Relaxed structures from a DFT study of interstitial C at the coincidence interface of Si-terminated CoSi2(111) with Si-terminated 3C-SiC(111)

They can include metastable forms and reference structures, such as a clean host or a free molecule. Learned potentials proposed many of the starting structures, and made any amorphous part.

A slab (C53Co36Si124, net moment 0.1 μB), relaxed in r2SCAN with the first 53 atoms held:
213
Lattice="11.2757 0 0 -5.6379 9.765 0 0 0 33.52" pbc="T T F"
Si 0.004 0 13.895
Si 6.061 1.487 14.012
Si 0.769 2.977 14.017
Si 3.901 3.776 14.012
Si 6.963 4.503 14.012
Si -1.332 5.278 14.03
Si 1.738 5.97 14.03
Si -3.438 7.615 14.017
Si -0.395 8.283 14.03
Si 2.681 8.939 14.017
Si 2.999 0.852 14.07
Si 9.044 2.168 14.07
Si 4.882 6.745 14.07
C 9.593 0.386 14.632
C 1.181 1.268 14.632
C -0.994 3.494 14.591
C 2.13 4.197 14.561
C -3.062 5.826 14.561
C 3.115 7.154 14.591
C 6.151 8.112 14.632
C -2.11 8.883 14.591
C 0.944 9.508 14.561
C 4.352 2.074 14.696
C 7.309 2.729 14.696
C 5.264 4.963 14.696
C 0.004 6.51 14.671
Si 5.642 3.255 16.244
Si 0.004 0 16.348
Si -1.45 3.329 16.417
Si 2.08 3.745 16.365
Si -3.429 6.095 16.365
Si 3.485 6.842 16.417
Si -2.024 9.36 16.417
Si 1.361 9.69 16.365
Si 0.004 6.51 16.596
Co 0.56 2.131 16.913
Co 3.724 2.077 16.869
Co 7.621 2.183 16.869
Co 5.58 5.505 16.869
Co -4.067 8.218 16.913
Co 3.518 9.182 16.913
Co -1.726 5.23 17.536
Co 1.977 5.653 17.536
Co -0.24 8.648 17.536
Si 2.005 0.775 17.835
Si 9.608 1.346 17.835
Si 5.312 7.645 17.835
Si 5.624 1.184 17.851
Si 0.259 4.25 17.872
Si 3.857 4.306 17.851
Si 7.444 4.276 17.851
Si -2.081 7.419 17.872
Si 1.834 7.861 17.872
Si 3.037 0.752 6.504
Si 6.074 1.502 6.512
Si 9.109 2.252 6.503
Si 0.878 3.01 6.503
Si 3.914 3.759 6.513
Si 6.946 4.509 6.514
Si -1.298 5.26 6.5
Si 1.74 6.007 6.501
Si 4.777 6.758 6.506
Si -3.462 7.508 6.505
Si -0.429 8.264 6.5
Si 2.599 9.009 6.505
Si -5.638 9.764 6.504
C 9.538 0.496 7.091
C 1.301 1.254 7.091
C 4.338 2.002 7.103
C 7.377 2.755 7.103
C -0.861 3.506 7.087
C 2.179 4.26 7.102
C 5.214 5.01 7.108
C -3.026 5.757 7.104
C 0.006 6.51 7.09
C 3.041 7.258 7.092
C 6.081 8.011 7.092
C -2.161 8.764 7.091
C 0.868 9.514 7.103
Si 9.538 0.494 8.994
Si 1.3 1.259 8.994
Si 4.335 2.005 9.007
Si 7.377 2.75 9.007
Si -0.864 3.506 8.991
Si 2.174 4.264 9.006
Si 5.214 5.011 9.01
Si -3.023 5.756 9.007
Si 0.005 6.51 8.994
Si 3.04 7.258 8.994
Si 6.084 8.012 8.995
Si -2.161 8.765 8.994
Si 0.865 9.511 9.006
C 4.766 0.251 9.623
C 7.804 0.992 9.617
C -0.443 1.754 9.595
C 2.599 2.514 9.616
C 5.641 3.255 9.615
C 8.682 3.998 9.622
C 0.434 4.76 9.608
C 3.479 5.516 9.624
C 6.522 6.261 9.618
C -1.725 7.013 9.61
C 1.305 7.757 9.61
C 4.345 8.502 9.596
C -3.891 9.274 9.596
Si 4.756 0.255 11.525
Si 7.801 0.972 11.515
Si -0.453 1.754 11.487
Si 2.584 2.526 11.515
Si 5.642 3.255 11.508
Si 8.683 3.988 11.525
Si 0.425 4.761 11.507
Si 3.487 5.522 11.525
Si 6.54 6.268 11.516
Si -1.722 7.02 11.508
Si 1.308 7.75 11.508
Si 4.352 8.493 11.488
Si -3.887 9.284 11.487
C 0.004 0 12.04
C 3.018 0.794 12.145
C 6.059 1.499 12.123
C 9.085 2.214 12.145
C 0.829 3.007 12.113
C 3.912 3.772 12.123
C 6.954 4.494 12.123
C -1.302 5.266 12.13
C 1.734 6.001 12.13
C 4.822 6.758 12.146
C -3.442 7.547 12.114
C -0.421 8.263 12.131
C 2.625 8.976 12.113
Si 0.16 2.146 19.317
Si 3.755 2.145 19.298
Si 7.55 2.186 19.3
Si 5.617 5.451 19.291
Si -3.868 8.557 19.312
Si 3.705 8.835 19.318
Si 1.866 5.386 19.689
Si -1.927 5.479 19.686
Si 0.053 8.716 19.689
Co 1.944 0.965 20.086
Co 5.679 1.15 20.133
Co 9.475 1.204 20.087
Co -0.041 4.308 20.15
Co 3.775 4.294 20.114
Co 7.46 4.357 20.117
Co 5.502 7.604 20.086
Co 1.939 7.597 20.168
Co -1.908 7.664 20.163
Si 0.001 0.002 20.92
Si 1.896 3.168 20.938
Si 3.812 0.052 21.017
Si 7.588 0.073 20.955
Si 5.636 3.27 20.979
Si 9.34 3.283 20.996
Si -0.003 6.528 21.011
Si 3.768 6.459 21.018
Si 7.425 6.546 20.961
Si 1.882 1.059 22.44
Si 9.425 1.11 22.441
Si 3.757 4.333 22.448
Si 7.508 4.356 22.449
Si 5.606 7.611 22.435
Si 5.653 1.114 22.475
Si -0.007 4.345 22.486
Si -1.9 7.619 22.506
Si 1.904 7.609 22.509
Co 7.543 0.022 23.241
Co 1.881 3.249 23.217
Co -5.636 9.764 23.219
Co 3.773 0.02 23.281
Co -1.896 3.283 23.259
Co 5.639 3.295 23.266
Co -0.002 6.529 23.252
Co 3.775 6.487 23.297
Co 7.48 6.519 23.259
Si -0.006 2.172 24.009
Si 1.864 5.427 24.046
Si -1.882 5.454 24.049
Si 3.719 2.169 24.05
Si 7.559 2.17 24.051
Si 5.636 5.442 24.06
Si -3.76 8.691 24.059
Si 0.017 8.698 24.082
Si 3.772 8.675 24.058
Si 5.639 3.018 25.393
Si 0.001 0.016 25.518
Si -1.881 3.265 25.544
Si 1.876 3.256 25.526
Si -0.003 6.53 25.55
Si 3.744 0.031 25.582
Si 7.541 0.033 25.565
Si 3.81 6.482 25.593
Si 7.459 6.491 25.577
C 5.636 5.747 26.199
Co -0.001 2.178 26.281
Co -1.915 5.485 26.342
Co 1.901 5.47 26.339
Co -3.774 8.657 26.344
Co 3.777 8.659 26.343
Co 3.796 2.219 26.401
Co 7.477 2.215 26.404
Co 0.011 8.709 26.388
Si -0.006 4.36 26.936
Si 1.883 1.098 26.978
Si 9.394 1.099 26.979
Si -1.849 7.648 26.987
Si 1.863 7.634 26.983
Si 5.639 7.601 27.013
Si 5.637 1.064 27.059
Si 3.423 4.263 27.248
Si 7.842 4.266 27.248
Co 5.634 4.07 27.26

A slab (C53Co36Si124, net moment 9.8 μB), relaxed in r2SCAN with the first 53 atoms held:
213
Lattice="11.2757 0 0 -5.6379 9.765 0 0 0 33.52" pbc="T T F"
Si 0.004 0 13.895
Si 6.061 1.487 14.012
Si 0.769 2.977 14.017
Si 3.901 3.776 14.012
Si 6.963 4.503 14.012
Si -1.332 5.278 14.03
Si 1.738 5.97 14.03
Si -3.438 7.615 14.017
Si -0.395 8.283 14.03
Si 2.681 8.939 14.017
Si 2.999 0.852 14.07
Si 9.044 2.168 14.07
Si 4.882 6.745 14.07
C 9.593 0.386 14.632
C 1.181 1.268 14.632
C -0.994 3.494 14.591
C 2.13 4.197 14.561
C -3.062 5.826 14.561
C 3.115 7.154 14.591
C 6.151 8.112 14.632
C -2.11 8.883 14.591
C 0.944 9.508 14.561
C 4.352 2.074 14.696
C 7.309 2.729 14.696
C 5.264 4.963 14.696
C 0.004 6.51 14.671
Si 5.642 3.255 16.244
Si 0.004 0 16.348
Si -1.45 3.329 16.417
Si 2.08 3.745 16.365
Si -3.429 6.095 16.365
Si 3.485 6.842 16.417
Si -2.024 9.36 16.417
Si 1.361 9.69 16.365
Si 0.004 6.51 16.596
Co 0.56 2.131 16.913
Co 3.724 2.077 16.869
Co 7.621 2.183 16.869
Co 5.58 5.505 16.869
Co -4.067 8.218 16.913
Co 3.518 9.182 16.913
Co -1.726 5.23 17.536
Co 1.977 5.653 17.536
Co -0.24 8.648 17.536
Si 2.005 0.775 17.835
Si 9.608 1.346 17.835
Si 5.312 7.645 17.835
Si 5.624 1.184 17.851
Si 0.259 4.25 17.872
Si 3.857 4.306 17.851
Si 7.444 4.276 17.851
Si -2.081 7.419 17.872
Si 1.834 7.861 17.872
C 1.305 1.259 5.713
Si 6.065 1.496 6.466
Si 9.086 2.255 6.451
Si 3.919 3.778 6.459
Si 6.943 4.507 6.475
Si -1.288 5.257 6.452
Si 1.726 6.008 6.453
Si 4.773 6.771 6.458
Si -3.452 7.49 6.45
Si -0.425 8.275 6.454
Si 2.608 9.005 6.458
Si 0.066 0.059 6.593
Si 2.959 0.779 6.594
Si 0.889 2.928 6.592
C 9.573 0.51 7.039
C -0.85 3.477 7.037
C 2.166 4.229 7.047
C 6.099 8.042 7.039
C -2.188 8.787 7.038
C 4.303 2.008 7.051
C 7.362 2.75 7.082
C 5.213 5.025 7.082
C -3.02 5.747 7.078
C -0.003 6.517 7.066
C 3.037 7.252 7.066
C 0.875 9.518 7.077
C 1.303 1.256 7.385
Si 9.546 0.498 8.987
Si 4.327 2.009 9.001
Si 7.374 2.748 8.988
Si -0.865 3.501 8.985
Si 2.17 4.259 8.997
Si 5.211 5.015 8.988
Si -3.023 5.756 8.985
Si 0.003 6.514 8.976
Si 3.036 7.259 8.975
Si 6.089 8.018 8.987
Si -2.168 8.77 8.986
Si 0.866 9.51 8.988
Si 1.3 1.261 9.18
C 4.764 0.254 9.597
C 7.808 0.991 9.59
C -0.46 1.761 9.631
C 5.638 3.256 9.588
C 8.682 3.998 9.594
C 0.431 4.76 9.584
C 3.474 5.514 9.595
C 6.522 6.264 9.588
C -1.727 7.018 9.582
C 1.304 7.758 9.588
C 4.347 8.504 9.57
C -3.887 9.258 9.632
C 2.611 2.529 9.652
Si 4.755 0.256 11.52
Si 7.801 0.971 11.508
Si -0.47 1.759 11.517
Si 2.595 2.539 11.545
Si 5.642 3.256 11.5
Si 8.682 3.989 11.516
Si 0.425 4.762 11.502
Si 3.485 5.524 11.518
Si 6.538 6.268 11.507
Si -1.722 7.021 11.5
Si 1.308 7.751 11.499
Si 4.351 8.494 11.481
Si -3.884 9.269 11.517
C 0.002 0 12.035
C 3.02 0.793 12.14
C 6.058 1.5 12.105
C 9.074 2.218 12.142
C 0.828 3.011 12.108
C 3.92 3.78 12.12
C 6.953 4.495 12.103
C -1.303 5.266 12.113
C 1.734 6.002 12.115
C 4.82 6.759 12.125
C -3.44 7.537 12.11
C -0.421 8.264 12.115
C 2.624 8.977 12.097
Si 0.162 2.141 19.318
Si 3.759 2.138 19.305
Si 7.552 2.184 19.306
Si 5.616 5.445 19.306
Si -3.859 8.559 19.318
Si 3.708 8.831 19.318
Si 1.871 5.364 19.684
Si -1.927 5.469 19.684
Si 0.064 8.709 19.684
Co 1.944 0.963 20.082
Co 5.684 1.142 20.128
Co 9.477 1.2 20.083
Co -0.044 4.298 20.148
Co 3.784 4.279 20.125
Co 7.455 4.352 20.127
Co 5.505 7.605 20.083
Co -1.89 7.66 20.149
Co 1.942 7.58 20.15
Si 0.004 0.001 20.918
Si 7.594 0.064 20.939
Si 1.898 3.162 20.937
Si 7.431 6.545 20.938
Si 3.814 0.047 20.998
Si 5.641 3.259 20.975
Si 9.336 3.279 20.997
Si 3.773 6.445 20.997
Si 0.003 6.512 21.004
Si 1.894 1.057 22.443
Si 9.424 1.105 22.444
Si 5.617 7.601 22.444
Si 5.657 1.096 22.479
Si -0.001 4.33 22.485
Si 3.768 4.325 22.477
Si 7.509 4.344 22.479
Si -1.878 7.607 22.486
Si 1.898 7.594 22.486
Co 0.007 -0.001 23.218
Co 7.545 0.004 23.214
Co 1.879 3.235 23.212
Co -3.765 6.526 23.213
Co 3.782 0.005 23.258
Co -1.885 3.266 23.258
Co 5.644 3.255 23.257
Co 0.006 6.51 23.251
Co 3.762 6.492 23.257
Si -0.002 2.169 24.033
Si 3.76 2.169 24.043
Si 7.527 2.166 24.044
Si 5.646 5.431 24.042
Si -3.748 8.688 24.035
Si 3.77 8.672 24.034
Si -1.881 5.44 24.055
Si 1.876 5.411 24.054
Si 0.022 8.679 24.055
Si 7.528 -0.001 25.532
Si 1.883 3.25 25.53
Si -3.754 6.513 25.531
Si 0.007 6.509 25.548
Si -5.631 9.764 25.534
Si -1.874 3.259 25.555
Si 5.644 3.254 25.565
Si 3.76 6.506 25.554
Si -1.867 9.761 25.555
Co 0.008 2.167 26.318
Co 3.762 2.173 26.326
Co 7.521 2.165 26.328
Co -1.881 5.432 26.344
Co 1.883 5.412 26.343
Co 5.649 5.425 26.326
Co -3.755 8.678 26.32
Co 0.018 8.682 26.345
Co 3.766 8.682 26.319
Si 1.887 1.081 26.978
Si 5.642 1.084 26.993
Si 9.405 1.086 26.979
Si -0.003 4.337 26.998
Si 3.767 4.341 26.991
Si 7.525 4.337 26.992
Si -1.869 7.603 26.998
Si 1.893 7.586 26.998
Si 5.643 7.596 26.978

A slab (C53Co36Si124, net moment 12.7 μB), relaxed in r2SCAN with the first 53 atoms held:
213
Lattice="11.2757 0 0 -5.6379 9.765 0 0 0 33.52" pbc="T T F"
Si 0.004 0 13.895
Si 6.061 1.487 14.012
Si 0.769 2.977 14.017
Si 3.901 3.776 14.012
Si 6.963 4.503 14.012
Si -1.332 5.278 14.03
Si 1.738 5.97 14.03
Si -3.438 7.615 14.017
Si -0.395 8.283 14.03
Si 2.681 8.939 14.017
Si 2.999 0.852 14.07
Si 9.044 2.168 14.07
Si 4.882 6.745 14.07
C 9.593 0.386 14.632
C 1.181 1.268 14.632
C -0.994 3.494 14.591
C 2.13 4.197 14.561
C -3.062 5.826 14.561
C 3.115 7.154 14.591
C 6.151 8.112 14.632
C -2.11 8.883 14.591
C 0.944 9.508 14.561
C 4.352 2.074 14.696
C 7.309 2.729 14.696
C 5.264 4.963 14.696
C 0.004 6.51 14.671
Si 5.642 3.255 16.244
Si 0.004 0 16.348
Si -1.45 3.329 16.417
Si 2.08 3.745 16.365
Si -3.429 6.095 16.365
Si 3.485 6.842 16.417
Si -2.024 9.36 16.417
Si 1.361 9.69 16.365
Si 0.004 6.51 16.596
Co 0.56 2.131 16.913
Co 3.724 2.077 16.869
Co 7.621 2.183 16.869
Co 5.58 5.505 16.869
Co -4.067 8.218 16.913
Co 3.518 9.182 16.913
Co -1.726 5.23 17.536
Co 1.977 5.653 17.536
Co -0.24 8.648 17.536
Si 2.005 0.775 17.835
Si 9.608 1.346 17.835
Si 5.312 7.645 17.835
Si 5.624 1.184 17.851
Si 0.259 4.25 17.872
Si 3.857 4.306 17.851
Si 7.444 4.276 17.851
Si -2.081 7.419 17.872
Si 1.834 7.861 17.872
Si 0.004 0 6.501
Si 3.04 0.754 6.501
Si 6.074 1.503 6.509
Si 9.109 2.253 6.501
Si 0.873 3.01 6.5
Si 3.908 3.757 6.509
Si 6.944 4.505 6.509
Si -1.298 5.259 6.496
Si 1.738 6.008 6.496
Si 4.776 6.759 6.501
Si -3.462 7.508 6.5
Si -0.429 8.263 6.496
Si 2.601 9.013 6.5
C 9.542 0.498 7.092
C 1.304 1.256 7.092
C 4.339 2.004 7.105
C 7.377 2.752 7.105
C -0.865 3.507 7.09
C 2.173 4.26 7.101
C 5.21 5.009 7.105
C -3.029 5.756 7.101
C 0.004 6.51 7.09
C 3.039 7.259 7.09
C 6.079 8.011 7.092
C -2.162 8.764 7.09
C 0.868 9.514 7.101
Si 9.54 0.494 8.995
Si 1.302 1.26 8.995
Si 4.335 2.006 9.009
Si 7.377 2.749 9.009
Si -0.866 3.507 8.993
Si 2.172 4.265 9.006
Si 5.213 5.011 9.009
Si -3.024 5.756 9.006
Si 0.004 6.51 8.994
Si 3.039 7.259 8.993
Si 6.083 8.011 8.995
Si -2.162 8.765 8.993
Si 0.864 9.51 9.006
C 4.766 0.251 9.622
C 7.804 0.991 9.616
C -0.442 1.755 9.595
C 2.599 2.515 9.616
C 5.642 3.255 9.615
C 8.681 3.999 9.622
C 0.433 4.761 9.608
C 3.478 5.516 9.622
C 6.522 6.26 9.616
C -1.726 7.013 9.608
C 1.304 7.757 9.608
C 4.344 8.502 9.595
C -3.891 9.274 9.595
Si 4.756 0.255 11.525
Si 7.802 0.972 11.515
Si -0.453 1.754 11.487
Si 2.584 2.526 11.515
Si 5.642 3.255 11.508
Si 8.683 3.988 11.525
Si 0.425 4.761 11.507
Si 3.486 5.523 11.525
Si 6.54 6.268 11.515
Si -1.722 7.02 11.507
Si 1.308 7.75 11.507
Si 4.352 8.493 11.487
Si -3.887 9.284 11.487
C 0.004 0 12.039
C 3.019 0.794 12.144
C 6.059 1.5 12.122
C 9.085 2.214 12.144
C 0.829 3.007 12.112
C 3.913 3.772 12.122
C 6.954 4.494 12.122
C -1.302 5.266 12.13
C 1.734 6.001 12.13
C 4.822 6.758 12.144
C -3.442 7.547 12.112
C -0.421 8.263 12.13
C 2.625 8.976 12.112
Si 0.17 2.131 19.308
Si 3.751 2.131 19.296
Si 7.551 2.182 19.306
Si 5.615 5.443 19.308
Si -3.864 8.549 19.311
Si 3.709 8.831 19.314
Si 1.87 5.348 19.683
Si -1.926 5.458 19.687
Si 0.055 8.696 19.685
Co 1.943 0.95 20.083
Co 5.677 1.13 20.124
Co 9.479 1.2 20.084
Co 3.782 4.269 20.126
Co 7.454 4.349 20.138
Co 1.939 7.57 20.138
Co 5.501 7.602 20.088
Co -0.038 4.282 20.156
Co -1.896 7.649 20.158
Si 7.594 0.059 20.925
Si -5.637 9.762 20.938
Si 3.808 0.039 21.015
Si 1.901 3.148 20.954
Si 5.641 3.251 20.974
Si 9.335 3.276 21.012
Si 3.77 6.437 20.995
Si 0.002 6.499 21.001
Si 7.427 6.544 20.953
Si 1.887 1.042 22.428
Si 9.42 1.11 22.437
Si 5.603 7.607 22.443
Si 5.65 1.102 22.473
Si 0.012 4.314 22.493
Si 3.769 4.308 22.476
Si 7.518 4.363 22.495
Si -1.873 7.611 22.491
Si 1.894 7.585 22.468
Co 7.536 0.004 23.192
Co 1.89 3.201 23.242
Co 0.013 6.495 23.243
Co -3.768 6.557 23.24
Co -0.005 0.008 23.253
Co 3.772 0.012 23.28
Co -1.874 3.267 23.279
Co 5.653 3.261 23.256
Co 3.747 6.472 23.25
Si 7.533 2.162 24.039
Si 5.644 5.442 24.046
Si 3.724 8.641 23.998
Si 0.032 8.663 24.035
Si -0.001 2.171 24.063
Si 3.785 2.169 24.083
Si 1.874 5.382 24.064
Si -1.883 5.453 24.058
Si -3.753 8.71 24.064
Si 3.837 0.018 25.538
Si 1.937 3.212 25.549
Si 5.705 3.299 25.548
Si 0.02 6.497 25.533
Si 3.738 6.491 25.542
Si 5.533 9.69 25.496
Si 1.89 9.76 25.498
Si -1.857 3.272 25.57
Si -3.751 6.607 25.57
Co 7.545 2.185 26.33
Co -1.896 5.471 26.339
Co 5.68 5.457 26.332
Co 0.034 8.662 26.325
Co 3.723 8.657 26.297
Co 0.009 2.131 26.402
Co 3.905 2.225 26.384
Co 1.877 5.351 26.366
Co -3.784 8.83 26.432
C 1.026 0.727 26.796
Si 5.749 1.034 26.988
Si 9.328 1.04 27.005
Si -0.053 4.353 26.973
Si 3.816 4.396 26.979
Si 7.548 4.358 27.004
Si 1.881 7.544 27.003
Si -1.862 7.63 26.985
Si 5.587 7.582 26.987
Si 2.644 0.899 27.587
